Relaxed structures from a DFT study of an O vacancy in amorphous In2O3

They can include metastable forms and reference structures, such as a clean host or a free molecule. Learned potentials proposed many of the starting structures, and made any amorphous part.

A periodic cell (In72O107, charge +2), relaxed in r2SCAN:
179
Lattice="13.4645 0 0 0 13.4645 0 0 0 13.4645" pbc="T T T"
O 0.743 4.338 0.091
In 0.947 0.709 0.178
In 10.46 0.973 0.217
O 8.473 1.781 0.225
O 2.959 1.972 0.156
In 10.352 7 0.192
In 7.682 5.2 0.297
In 9.188 10.167 0.265
In 13.439 6.525 0.435
In 4.806 3.087 0.484
O 7.082 9.742 0.529
In 7.412 13.377 0.491
O 11.668 5.343 0.589
O 5.693 12.085 0.632
O 12.244 13.265 0.626
In 4.027 0.024 0.656
O 4.191 7.977 0.699
In 3.288 6.071 0.924
In 6.324 7.817 0.958
O 11.393 2.658 1.134
O 12.024 7.944 1.102
O 2.052 12.793 1.33
O 5.943 5.79 1.406
O 8.526 7.128 1.351
O 9.565 12.852 1.376
O 13.01 10.81 1.673
O 3.477 4.192 1.944
O 2.06 9.278 1.947
O 0.706 1.829 1.987
O 8.857 4.47 2.003
O 10.227 10.16 2.034
In 1.347 3.848 2.126
O 1.26 5.992 2.092
O 6.083 3.128 2.178
In 10.979 4.512 2.343
In 6.163 10.76 2.276
In 11.46 12.101 2.34
In 8.189 2.553 2.412
O 7.172 0.578 2.502
O 4.048 0.893 2.633
In 1.499 11.169 2.606
In 12.283 9.118 2.772
In 12.127 1.758 2.946
O 5.944 8.748 2.88
In 3.88 8.818 2.982
O 4.152 11.007 2.979
O 9.987 1.61 3.219
In 5.184 5.009 3.163
O 3.746 6.67 3.192
In 2.086 0.955 3.306
O 12.748 3.784 3.295
In 8.523 6.434 3.345
In 8.87 13.226 3.446
O 7.591 11.404 3.64
O 12.749 13.389 3.555
In 5.641 1.617 3.72
O 10.479 5.852 3.858
In 1.793 6.937 3.884
O 13.43 7.839 4.146
In 9.273 9.98 4.062
O 10.394 11.882 4.178
O 2.029 12.553 4.197
O 1.817 2.876 4.334
O 0.075 10.681 4.285
O 6.881 5.665 4.356
O 8.263 8.196 4.435
O 11.03 8.947 4.408
O 7.479 2.411 4.532
O 4.914 3.648 4.802
O 2.643 8.89 4.804
In 3.927 11.864 4.842
O 5.262 0.043 5.238
In 11.593 7.118 5.174
In 0.085 3.822 5.256
In 0.027 12.523 5.34
O 1.665 5.416 5.362
O 5.521 10.229 5.583
O 8.516 13.333 5.561
In 6.89 4.093 5.705
In 6.669 8.413 5.663
In 3.114 3.881 5.802
In 0.571 9.327 5.783
In 6.912 11.857 5.777
O 12.004 2.669 6.09
O 12.574 5.428 6.17
O 8.581 10.642 6.175
In 10.177 12.181 6.296
O 1.162 0.492 6.404
In 8.493 1.708 6.435
O 5.007 7.427 6.479
O 8.921 3.724 6.605
In 3.795 9.172 6.647
In 10.838 4.368 6.745
O 10.145 6.557 6.778
O 12.769 7.976 6.827
O 3.394 11.437 6.802
O 11.974 13.122 6.768
In 4.964 0.972 7.185
O 6.569 2.345 7.162
In 1.09 6.372 7.22
O 3.589 2.526 7.259
O 1.899 8.382 7.347
O 0.54 10.986 7.283
In 13.089 1.476 7.512
O 6.756 5.179 7.555
O 7.682 8.367 7.582
O 10.841 10.748 7.634
O 3.005 5.292 7.671
O 6.263 12.652 7.668
O 0.786 3.392 7.94
In 8.388 6.477 7.854
In 1.963 12.684 7.904
In 4.895 6.123 8.143
O 9.014 0.755 8.231
In 9.082 9.806 8.172
In 11.583 7.145 8.342
O 4.624 9.545 8.562
In 12.354 11.742 8.614
O 3.817 0.076 8.729
In 4.686 11.565 8.74
O 11.023 5.024 8.765
In 6.818 3.395 8.962
In 2.796 3.546 8.963
O 0.016 6.386 9.027
In 1.267 9.556 9.008
O 0.298 13.408 9.024
O 12.035 2.183 9.259
O 10.321 8.386 9.448
In 7.439 13.147 9.375
In 12.983 4.203 9.471
O 2.468 11.247 9.496
O 5.042 4.304 9.553
O 8.548 11.294 9.551
In 10.102 1.511 9.877
O 8.347 6.192 9.888
O 12.901 10.062 9.884
O 6.299 1.564 10.01
O 5.011 6.877 10.056
O 11.249 12.931 10.101
O 8.618 3.2 10.202
O 2.289 8.298 10.348
O 1.475 4.658 10.528
In 4.439 8.777 10.474
O 5.732 12.269 10.523
O 3.111 2.332 10.598
In 9.88 4.89 10.627
In 12.881 0.745 10.792
In 4.475 0.754 10.787
In 1.062 6.734 10.935
O 8.63 0.43 11.05
O 6.511 9.269 11.005
In 11.54 8.967 11.118
In 9.686 11.994 11.13
O 11.863 4.52 11.199
In 7.898 7.749 11.211
In 5.334 5.337 11.422
In 2.264 11.565 11.524
In 7.432 2.111 11.816
O 12.679 7.368 11.829
O 11.115 1.708 11.851
O 0.507 12.803 11.987
O 0.368 2.091 12.133
O 3.961 10.131 12.061
In 2.14 3.387 12.154
In 6.108 10.915 12.222
O 3.435 13.082 12.156
O 9.583 8.525 12.329
O 11.024 10.753 12.308
O 6.509 3.87 12.54
O 9.297 5.592 12.486
O 6.624 6.722 12.502
O 1.081 10.214 12.573
O 3.826 4.708 12.736
O 8.185 11.739 12.656
In 12.319 3.49 12.884
O 5.737 1.188 12.988
O 1.828 7.019 12.979
In 12.886 11.369 13.088
In 2.555 9.005 13.34

A periodic cell (In72O107, charge +2), relaxed in HSE06:
179
Lattice="13.4645 0 0 0 13.4645 0 0 0 13.4645" pbc="T T T"
O 2.964 1.978 0.141
O 0.737 4.324 0.082
In 0.934 0.704 0.179
In 10.454 0.971 0.222
O 8.47 1.758 0.219
In 10.33 6.984 0.194
In 9.164 10.134 0.245
In 7.676 5.197 0.306
In 13.42 6.514 0.421
In 4.802 3.093 0.49
O 7.07 9.733 0.507
In 7.408 13.374 0.499
In 4.036 0.041 0.625
O 11.665 5.336 0.583
O 4.171 7.925 0.629
O 5.694 12.082 0.629
O 12.237 13.244 0.621
In 3.26 6.065 0.911
In 6.284 7.815 0.927
O 11.396 2.647 1.12
O 12.007 7.93 1.074
O 2.062 12.803 1.311
O 5.955 5.794 1.412
O 8.522 7.119 1.352
O 9.572 12.872 1.392
O 12.993 10.797 1.693
O 3.46 4.204 1.935
O 2.118 9.341 1.941
O 0.711 1.83 1.986
O 8.86 4.442 1.984
O 10.195 10.153 2.008
In 1.335 3.85 2.099
O 1.227 5.979 2.095
O 6.073 3.128 2.181
In 10.961 4.516 2.329
In 6.152 10.765 2.272
In 11.435 12.09 2.323
In 8.18 2.553 2.419
O 7.18 0.581 2.503
O 4.067 0.916 2.603
In 1.486 11.198 2.604
In 12.247 9.093 2.739
O 5.898 8.766 2.8
In 12.108 1.752 2.927
In 3.868 8.832 3.023
O 4.179 11.015 3.048
O 9.972 1.614 3.214
In 5.182 5.02 3.154
O 3.718 6.679 3.176
In 2.125 0.997 3.27
O 12.713 3.762 3.285
In 8.506 6.464 3.346
In 8.867 13.231 3.449
O 12.69 13.387 3.545
O 7.577 11.409 3.639
In 5.646 1.618 3.708
O 10.472 5.905 3.792
In 1.774 6.921 3.88
In 9.249 9.968 4.038
O 13.432 7.868 4.113
O 10.368 11.855 4.152
O 2.036 12.614 4.165
O 1.809 2.894 4.332
O 6.907 5.609 4.317
O 0.131 10.719 4.326
O 8.198 8.218 4.435
O 11.007 8.929 4.37
O 7.456 2.391 4.542
O 4.907 3.687 4.805
O 2.65 8.851 4.831
In 3.909 11.907 4.862
In 11.598 7.112 5.149
O 5.245 0.069 5.244
In 0.068 3.83 5.225
In 0.035 12.569 5.314
O 1.654 5.424 5.386
O 5.548 10.238 5.64
O 8.545 13.323 5.573
In 6.904 4.091 5.7
In 3.114 3.886 5.794
In 6.729 8.489 5.8
In 0.586 9.336 5.79
In 6.928 11.862 5.787
O 12.048 2.672 6.123
O 12.531 5.411 6.111
O 8.579 10.626 6.18
In 10.209 12.145 6.249
O 1.158 0.472 6.436
In 8.474 1.692 6.447
O 8.948 3.69 6.557
O 5.065 7.456 6.553
In 3.807 9.168 6.662
O 11.98 13.108 6.744
In 10.847 4.348 6.758
O 10.153 6.552 6.778
O 12.798 7.946 6.791
O 3.383 11.436 6.796
In 4.958 0.989 7.18
O 6.564 2.354 7.173
O 3.585 2.538 7.25
In 1.135 6.396 7.233
O 0.551 10.959 7.33
O 1.911 8.395 7.363
In 13.092 1.466 7.534
O 6.801 5.179 7.556
O 10.853 10.763 7.623
O 3.028 5.288 7.676
O 7.749 8.372 7.656
O 6.266 12.669 7.665
In 8.423 6.47 7.878
In 1.951 12.663 7.918
O 0.783 3.363 8.002
In 4.925 6.101 8.166
In 9.128 9.824 8.2
O 8.968 0.802 8.268
In 11.609 7.127 8.311
O 4.604 9.573 8.579
In 12.36 11.736 8.618
O 3.818 0.078 8.71
In 4.692 11.581 8.733
O 11.027 5.02 8.766
In 2.766 3.541 8.947
In 6.834 3.375 8.974
O 0.027 6.365 9.001
In 1.279 9.577 9.02
O 0.287 13.4 9.032
O 12.02 2.164 9.269
O 10.396 8.397 9.417
In 7.44 13.145 9.386
In 12.975 4.195 9.484
O 2.471 11.265 9.518
O 5.098 4.318 9.562
O 8.567 11.301 9.561
In 10.096 1.504 9.895
O 8.398 6.232 9.905
O 12.916 10.074 9.893
O 6.293 1.561 10.036
O 4.967 6.87 10.072
O 11.244 12.918 10.104
O 8.612 3.207 10.219
O 2.275 8.302 10.349
O 1.462 4.667 10.544
In 4.431 8.778 10.472
O 5.739 12.261 10.511
O 3.126 2.357 10.581
In 9.875 4.889 10.641
In 12.868 0.728 10.799
In 4.458 0.76 10.753
In 1.064 6.736 10.929
O 6.5 9.258 11.018
O 8.624 0.426 11.056
In 11.564 8.963 11.104
In 9.69 11.998 11.144
O 11.841 4.481 11.198
In 7.883 7.751 11.228
In 5.328 5.332 11.433
In 2.269 11.57 11.541
In 7.419 2.106 11.833
O 12.687 7.361 11.801
O 11.116 1.674 11.859
O 0.504 12.8 11.998
O 0.367 2.077 12.133
In 2.139 3.381 12.145
O 3.959 10.126 12.056
O 3.454 13.087 12.131
In 6.107 10.912 12.216
O 9.577 8.508 12.323
O 11.037 10.736 12.292
O 9.294 5.57 12.502
O 6.626 6.705 12.498
O 6.504 3.866 12.554
O 1.098 10.238 12.607
O 3.822 4.7 12.734
O 8.196 11.736 12.668
In 12.323 3.475 12.881
O 5.743 1.19 13.022
O 1.794 7.025 12.989
In 12.883 11.363 13.092
In 2.557 9.003 13.342

A periodic cell (In72O107, charge +2), relaxed in r2SCAN:
179
Lattice="13.4645 0 0 0 13.4645 0 0 0 13.4645" pbc="T T T"
O 0.509 4.122 0.103
O 4.16 7.634 0.204
In 7.048 0.082 0.298
O 8.474 1.66 0.328
O 2.349 1.926 0.317
In 7.918 5.172 0.306
In 10.508 1.046 0.517
In 4.898 3.101 0.509
O 11.48 5.573 0.461
In 10.526 7.671 0.623
O 5.542 12.011 0.645
In 3.816 0.012 0.687
In 0.789 0.576 0.683
In 13.448 6.228 0.683
In 8.891 10.655 0.703
O 12.294 13.328 0.685
In 3.191 5.946 0.876
In 6.21 7.805 0.887
O 2.014 12.377 0.984
O 12.52 8.039 1.064
O 11.526 2.76 1.171
O 8.681 6.98 1.171
O 9.814 12.573 1.288
O 13.027 10.839 1.632
O 6.383 5.876 1.788
O 10.249 9.516 1.794
O 3.538 4.1 1.92
O 2.099 9.092 1.868
In 1.397 3.544 2.105
O 8.867 4.343 2.121
O 1.374 5.721 2.144
In 11.004 4.567 2.249
O 6.022 3.045 2.294
O 7.144 0.472 2.37
In 11.625 12.164 2.396
In 8.105 2.464 2.493
O 5.729 9.021 2.481
In 5.858 11.099 2.547
O 3.847 0.85 2.624
O 0.708 1.624 2.569
In 1.645 11.074 2.564
O 7.95 11.039 2.67
In 12.507 9.124 2.842
O 9.963 1.376 2.95
O 3.782 6.667 3.101
In 3.81 8.802 3.149
In 5.176 4.954 3.223
In 8.371 6.3 3.176
O 3.785 10.921 3.16
In 8.799 12.971 3.231
O 12.779 3.948 3.311
In 12.061 1.897 3.45
O 10.465 6.099 3.562
In 5.565 1.259 3.72
O 12.476 13.381 3.796
In 1.841 6.78 3.915
In 9.313 9.715 3.851
O 10.343 11.615 3.986
In 2.236 1.139 4.138
O 0.011 7.666 4.099
O 8.094 8.125 4.145
O 1.886 12.549 4.124
O 0.171 10.496 4.208
O 5.832 12.436 4.249
O 11.13 8.909 4.444
O 7.293 2.281 4.506
O 1.852 3.146 4.545
O 6.904 5.783 4.601
In 3.821 12.098 4.917
O 4.848 3.988 5.029
In 11.681 7.014 5.035
O 2.589 8.636 4.97
O 4.136 0.784 5.346
In 0.04 12.398 5.304
O 8.459 13.139 5.341
In 0.027 4.023 5.377
O 5.575 9.819 5.54
O 12.009 2.485 5.614
O 1.578 5.557 5.597
In 6.683 7.967 5.614
In 6.872 4.083 5.772
In 0.59 9.293 5.889
In 6.819 11.539 5.862
O 8.582 10.506 6.004
In 10.167 12.083 6.043
In 3.086 3.991 6.072
O 12.004 5.307 6.145
O 1.2 0.484 6.271
In 8.299 1.504 6.262
O 8.927 3.485 6.398
O 4.957 7.299 6.599
In 3.841 9.146 6.708
O 11.864 13.17 6.663
O 12.806 7.822 6.81
O 3.365 11.365 6.797
In 10.802 3.889 7.005
O 6.488 2.359 7.059
O 0.403 11.156 7.078
In 13.036 1.47 7.252
In 4.818 1.074 7.365
In 1.392 6.565 7.409
O 7.918 8.18 7.362
O 10.802 10.786 7.503
O 6.098 12.602 7.537
O 3.534 2.676 7.569
O 0.535 3.366 7.552
O 1.826 8.608 7.622
O 6.953 5.162 7.717
O 3.121 5.375 7.873
In 1.851 12.648 7.921
O 8.854 0.629 8.067
In 9.066 9.833 8.062
In 5.084 6.116 8.274
In 8.482 6.526 8.329
O 10.356 5.565 8.457
In 12.212 11.934 8.462
O 11.532 2.609 8.594
In 11.863 7.152 8.561
O 4.633 9.544 8.61
O 3.641 0.013 8.774
In 4.548 11.558 8.777
O 0.145 0.143 8.917
In 6.86 3.26 8.919
O 0.105 5.929 8.867
O 10.244 8.414 9.173
In 3.192 3.709 9.297
In 7.335 13.106 9.284
O 6.069 1.397 9.545
In 13.253 3.886 9.498
In 1.017 9.517 9.484
O 8.573 11.324 9.541
In 10.02 1.492 9.578
O 2.274 11.236 9.571
O 5.234 4.3 9.69
O 8.724 3.283 9.931
O 12.73 10.573 9.953
O 11.117 13.132 10.016
O 4.938 6.815 10.192
O 8.259 6.35 10.357
O 12.899 7.939 10.352
O 1.696 4.65 10.54
O 2.31 8.229 10.519
In 4.404 8.743 10.508
O 5.702 12.244 10.507
In 9.883 5.076 10.635
In 4.545 0.741 10.828
O 3.242 2.338 10.812
O 6.447 9.316 10.85
O 8.532 0.625 10.929
In 12.806 0.665 10.874
O 11.91 4.801 10.936
In 1.049 6.616 10.855
In 11.306 9.238 10.863
O 0.103 2.551 11.179
In 9.563 12.184 11.195
In 5.437 5.332 11.561
In 7.9 8.074 11.611
In 2.228 11.627 11.647
O 11.028 1.728 11.948
In 8.248 2.575 11.936
O 9.969 8.164 12.113
O 3.895 10.12 12.089
O 0.463 12.915 12.108
O 3.464 13.096 12.137
In 1.954 3.248 12.178
In 6.022 10.867 12.213
O 10.89 10.894 12.264
O 0.975 10.123 12.393
O 9.42 4.261 12.516
O 6.609 3.801 12.64
O 6.751 6.616 12.624
In 11.973 3.606 12.691
O 7.984 11.953 12.677
O 3.843 4.574 12.756
O 1.545 6.869 12.925
In 12.833 11.324 13.028
O 5.383 1.231 13.116
In 2.452 8.855 13.226
O 7.329 9.397 13.411

A periodic cell (In72O107, charge +2), relaxed in HSE06:
179
Lattice="13.4645 0 0 0 13.4645 0 0 0 13.4645" pbc="T T T"
O 0.497 4.125 0.073
O 4.135 7.623 0.214
In 7.033 0.088 0.31
O 8.472 1.643 0.325
O 2.289 1.928 0.299
In 7.927 5.178 0.314
In 10.509 1.047 0.538
In 4.932 3.129 0.511
O 11.487 5.574 0.471
In 10.518 7.702 0.623
In 3.807 0.034 0.675
In 0.769 0.57 0.7
In 13.441 6.231 0.678
In 8.824 10.668 0.729
O 5.537 12.016 0.654
O 12.291 13.322 0.702
In 3.181 5.933 0.87
In 6.176 7.801 0.887
O 2.018 12.406 1.008
O 12.502 8.023 1.1
O 11.514 2.767 1.173
O 8.709 6.956 1.186
O 9.81 12.573 1.302
O 13.021 10.843 1.646
O 6.375 5.885 1.783
O 10.2 9.536 1.76
O 3.532 4.096 1.907
O 2.101 9.128 1.86
In 1.384 3.535 2.045
O 8.866 4.332 2.117
O 1.365 5.705 2.132
In 11.003 4.566 2.249
O 6.025 3.058 2.304
O 7.154 0.482 2.375
In 11.612 12.155 2.399
In 8.104 2.468 2.509
O 5.683 9.029 2.464
O 3.856 0.858 2.617
O 0.716 1.64 2.572
In 1.66 11.098 2.571
In 5.833 11.094 2.554
O 7.924 11.05 2.687
In 12.574 9.116 2.853
O 9.96 1.377 2.955
O 3.764 6.66 3.09
In 3.78 8.795 3.147
In 5.183 4.963 3.221
In 8.391 6.302 3.187
O 3.775 10.913 3.199
In 8.799 12.973 3.232
O 12.765 3.924 3.317
In 12.057 1.888 3.469
O 10.462 6.059 3.594
In 5.572 1.243 3.707
In 9.33 9.707 3.822
O 12.479 13.371 3.785
In 1.85 6.734 3.926
O 10.333 11.605 3.984
In 2.254 1.154 4.109
O 0.043 7.649 4.105
O 8.1 8.136 4.143
O 1.893 12.576 4.125
O 0.214 10.488 4.216
O 5.823 12.427 4.255
O 11.146 8.876 4.378
O 7.271 2.278 4.511
O 1.857 3.123 4.591
O 6.938 5.773 4.596
In 3.815 12.115 4.928
O 4.851 4.06 5.048
In 11.704 7.001 5.02
O 2.612 8.603 4.979
O 4.146 0.795 5.339
In 0.051 12.402 5.301
O 8.476 13.155 5.335
In 0.031 3.996 5.379
O 12.018 2.468 5.616
O 1.58 5.538 5.611
In 6.725 7.994 5.64
O 5.608 9.818 5.575
In 6.878 4.092 5.777
In 0.611 9.28 5.892
In 6.824 11.547 5.863
O 8.578 10.524 6.024
In 10.166 12.083 6.032
In 3.097 3.981 6.079
O 12.008 5.287 6.119
O 1.192 0.465 6.296
In 8.279 1.509 6.26
O 8.933 3.473 6.381
O 5.015 7.32 6.635
O 11.869 13.155 6.648
In 3.866 9.139 6.702
O 12.796 7.821 6.799
O 3.373 11.359 6.789
In 10.802 3.889 6.986
O 6.48 2.373 7.065
O 0.414 11.148 7.057
In 13.028 1.455 7.257
In 4.812 1.083 7.356
In 1.397 6.547 7.413
O 7.972 8.176 7.366
O 10.789 10.817 7.508
O 6.094 12.607 7.531
O 3.55 2.693 7.586
O 0.501 3.349 7.566
O 1.83 8.585 7.607
O 6.959 5.159 7.736
O 3.135 5.38 7.875
In 1.841 12.642 7.92
O 8.807 0.64 8.065
In 9.082 9.844 8.072
In 5.093 6.113 8.283
In 8.486 6.518 8.334
O 10.359 5.576 8.443
In 12.222 11.927 8.452
O 11.494 2.603 8.573
In 11.871 7.164 8.563
O 4.596 9.556 8.619
O 3.638 0.009 8.75
In 4.55 11.563 8.755
O 0.131 0.127 8.916
In 6.844 3.247 8.929
O 0.106 5.93 8.862
O 10.282 8.445 9.17
In 3.202 3.727 9.308
In 7.321 13.104 9.29
In 1.05 9.515 9.448
O 6.053 1.387 9.548
In 9.999 1.479 9.542
In 13.24 3.884 9.492
O 8.568 11.336 9.545
O 2.269 11.249 9.572
O 5.241 4.305 9.704
O 8.703 3.272 9.937
O 12.758 10.523 9.882
O 11.111 13.146 10.003
O 4.946 6.815 10.195
O 8.31 6.385 10.359
O 12.882 7.901 10.379
O 1.696 4.658 10.539
O 2.307 8.225 10.496
In 4.407 8.74 10.504
O 5.686 12.236 10.493
In 9.875 5.051 10.616
In 4.507 0.727 10.787
O 3.243 2.345 10.803
O 8.545 0.628 10.922
In 12.793 0.661 10.875
O 11.883 4.754 10.924
In 1.053 6.622 10.854
In 11.33 9.24 10.857
O 6.443 9.309 10.871
O 0.109 2.537 11.133
In 9.565 12.189 11.188
In 5.445 5.338 11.569
In 7.902 8.082 11.631
In 2.222 11.63 11.64
In 8.27 2.574 11.949
O 11.053 1.716 11.989
O 9.954 8.236 12.136
O 3.891 10.107 12.081
O 0.451 12.916 12.109
O 3.467 13.09 12.129
In 1.929 3.228 12.15
In 6.009 10.867 12.21
O 10.953 10.929 12.191
O 0.99 10.148 12.425
O 9.414 4.268 12.506
O 6.628 3.808 12.645
O 6.759 6.618 12.629
In 11.952 3.606 12.698
O 7.976 11.959 12.683
O 3.865 4.579 12.759
O 1.528 6.883 12.925
In 12.841 11.336 13.045
O 5.368 1.243 13.16
In 2.451 8.861 13.233
O 7.288 9.399 13.429

A periodic cell (In72O107, charge +2), relaxed in r2SCAN:
179
Lattice="13.4645 0 0 0 13.4645 0 0 0 13.4645" pbc="T T T"
O 0.531 4.116 0.093
O 4.177 7.638 0.212
In 7.099 0.052 0.305
O 8.463 1.664 0.257
O 2.414 1.922 0.274
In 7.899 5.129 0.277
In 10.502 1.052 0.399
O 11.484 5.555 0.403
In 4.851 3.077 0.533
In 0.829 0.593 0.642
In 13.45 6.232 0.644
In 10.522 7.654 0.613
O 5.587 11.991 0.647
O 12.32 13.343 0.634
In 8.916 10.647 0.698
In 3.853 13.438 0.673
In 3.197 5.956 0.888
In 6.237 7.791 0.88
O 2.029 12.373 0.961
O 11.512 2.741 1.138
O 8.675 6.952 1.136
O 12.513 8.026 1.062
O 9.83 12.598 1.261
O 13.035 10.844 1.613
O 6.386 5.864 1.782
O 2.116 9.089 1.846
O 10.256 9.497 1.796
O 3.536 4.106 1.94
In 1.386 3.575 2.117
O 8.867 4.337 2.115
O 1.368 5.746 2.126
In 11 4.565 2.2
O 6.025 3.037 2.307
O 7.179 0.474 2.37
In 11.651 12.205 2.357
O 0.72 1.635 2.519
In 8.116 2.46 2.489
O 5.763 9.003 2.489
In 1.65 11.065 2.536
O 3.861 0.847 2.586
In 5.897 11.081 2.553
O 7.984 11.048 2.665
In 12.486 9.139 2.826
O 9.959 1.393 2.975
O 3.786 6.665 3.098
In 3.829 8.799 3.118
O 3.812 10.92 3.118
In 5.193 4.953 3.233
In 8.375 6.293 3.154
In 8.837 12.983 3.233
O 12.775 3.951 3.277
In 12.049 1.905 3.421
O 10.49 6.131 3.491
In 5.581 1.255 3.678
O 12.509 13.4 3.771
In 1.842 6.809 3.893
In 9.322 9.719 3.853
O 10.38 11.621 3.957
In 2.232 1.142 4.079
O 0.016 7.695 4.089
O 8.113 8.116 4.137
O 1.904 12.545 4.086
O 0.176 10.505 4.187
O 5.858 12.44 4.249
O 7.282 2.262 4.542
O 1.843 3.153 4.505
O 11.139 8.921 4.459
O 6.923 5.762 4.593
In 3.836 12.088 4.868
O 4.855 3.993 5.049
In 11.684 7.016 5.009
O 2.615 8.667 4.951
O 4.123 0.789 5.264
In 0.07 12.403 5.282
In 0.015 4.034 5.351
O 8.498 13.138 5.353
O 12.015 2.487 5.596
O 1.567 5.571 5.562
In 6.712 7.987 5.615
O 5.611 9.852 5.55
In 6.879 4.066 5.782
In 0.601 9.297 5.864
In 6.85 11.575 5.884
In 3.063 4.008 6.044
O 8.605 10.511 5.991
In 10.214 12.071 6.018
O 11.974 5.303 6.108
O 1.244 0.492 6.238
In 8.296 1.484 6.305
O 8.912 3.469 6.426
O 4.983 7.33 6.597
O 11.908 13.167 6.638
In 3.869 9.179 6.7
O 12.846 7.803 6.799
O 3.433 11.434 6.789
In 10.799 3.879 7.009
O 0.459 11.161 7.055
In 4.764 1.068 7.23
In 13.073 1.479 7.218
O 6.471 2.306 7.156
In 1.397 6.58 7.38
O 7.957 8.183 7.354
O 3.513 2.673 7.526
O 0.565 3.385 7.506
O 10.853 10.774 7.474
O 1.864 8.621 7.599
O 6.165 12.693 7.56
O 6.972 5.174 7.704
O 3.128 5.385 7.834
In 1.913 12.673 7.901
O 8.897 0.666 8.116
In 9.108 9.837 8.051
In 5.092 6.122 8.256
In 8.518 6.532 8.33
In 12.264 11.93 8.435
O 10.379 5.555 8.452
O 11.587 2.605 8.574
In 11.883 7.139 8.553
O 4.675 9.597 8.593
O 3.745 0.082 8.782
O 0.128 5.926 8.848
In 4.624 11.611 8.78
O 0.216 0.154 8.874
In 6.901 3.313 8.932
O 10.28 8.413 9.163
In 3.198 3.71 9.259
In 7.42 13.167 9.35
In 13.278 3.892 9.47
In 1.066 9.538 9.45
O 2.333 11.269 9.542
O 8.621 11.323 9.523
In 10.111 1.501 9.637
O 5.227 4.326 9.653
O 8.787 3.271 9.895
O 12.776 10.561 9.923
O 11.211 13.106 9.986
O 6.435 1.606 10.117
O 4.941 6.829 10.175
O 12.934 7.928 10.338
O 8.284 6.338 10.351
O 1.736 4.67 10.514
O 2.349 8.255 10.502
In 4.448 8.768 10.478
O 5.775 12.3 10.496
In 9.874 5.016 10.655
In 12.897 0.664 10.832
O 3.294 2.357 10.789
In 1.096 6.631 10.829
O 6.491 9.325 10.83
In 4.639 0.804 10.886
O 11.914 4.773 10.919
In 11.354 9.217 10.857
O 8.714 0.553 10.98
O 0.187 2.559 11.127
In 9.657 12.128 11.17
In 5.391 5.34 11.558
In 7.919 8.055 11.607
In 2.285 11.634 11.621
In 7.995 2.496 11.816
O 11.166 1.711 11.888
O 9.984 8.177 12.107
O 3.946 10.128 12.07
O 0.535 12.922 12.085
O 3.542 13.082 12.116
In 1.998 3.269 12.158
In 6.074 10.864 12.204
O 10.963 10.867 12.258
O 1.024 10.136 12.372
O 9.309 4.157 12.477
O 6.742 6.607 12.604
In 12.031 3.583 12.665
O 6.51 3.811 12.657
O 8.023 11.919 12.661
O 3.805 4.587 12.767
O 1.558 6.88 12.905
In 12.892 11.341 13.01
O 5.42 1.218 13.153
In 2.486 8.858 13.199
O 7.35 9.382 13.41
